Relaxed crystal structures

TcCo5Ga2 (I4/mmm), relaxed in r2SCAN:
{"group": "I4/mmm", "cell": {"a": 4.103, "c": 11.354}, "sites": [["Tc", "2a", 0, 0, 0], ["Co", "2b", 0, 0, 0.5], ["Co", "8g", 0, 0.5, 0.1231], ["Ga", "4e", 0, 0, 0.251]]}

TcCo5Al2 (I4/mmm), relaxed in r2SCAN:
{"group": "I4/mmm", "cell": {"a": 4.074, "c": 11.42}, "sites": [["Tc", "2a", 0, 0, 0], ["Co", "2b", 0, 0, 0.5], ["Co", "8g", 0, 0.5, 0.1229], ["Al", "4e", 0, 0, 0.2515]]}

TcCo5In2 (I4/mmm), relaxed in r2SCAN:
{"group": "I4/mmm", "cell": {"a": 4.255, "c": 12.142}, "sites": [["Tc", "2a", 0, 0, 0], ["Co", "2b", 0, 0, 0.5], ["Co", "8g", 0, 0.5, 0.1091], ["In", "4e", 0, 0, 0.2492]]}

MnCo5Al2 (I4/mmm), relaxed in r2SCAN:
{"group": "I4/mmm", "cell": {"a": 4.035, "c": 11.322}, "sites": [["Mn", "2a", 0, 0, 0], ["Co", "2b", 0, 0, 0.5], ["Co", "8g", 0, 0.5, 0.1208], ["Al", "4e", 0, 0, 0.2495]]}

MnCo5Ge2 (I4/mmm), relaxed in r2SCAN:
{"group": "I4/mmm", "cell": {"a": 4.098, "c": 11.159}, "sites": [["Mn", "2a", 0, 0, 0], ["Co", "2b", 0, 0, 0.5], ["Co", "8g", 0, 0.5, 0.1255], ["Ge", "4e", 0, 0, 0.2508]]}
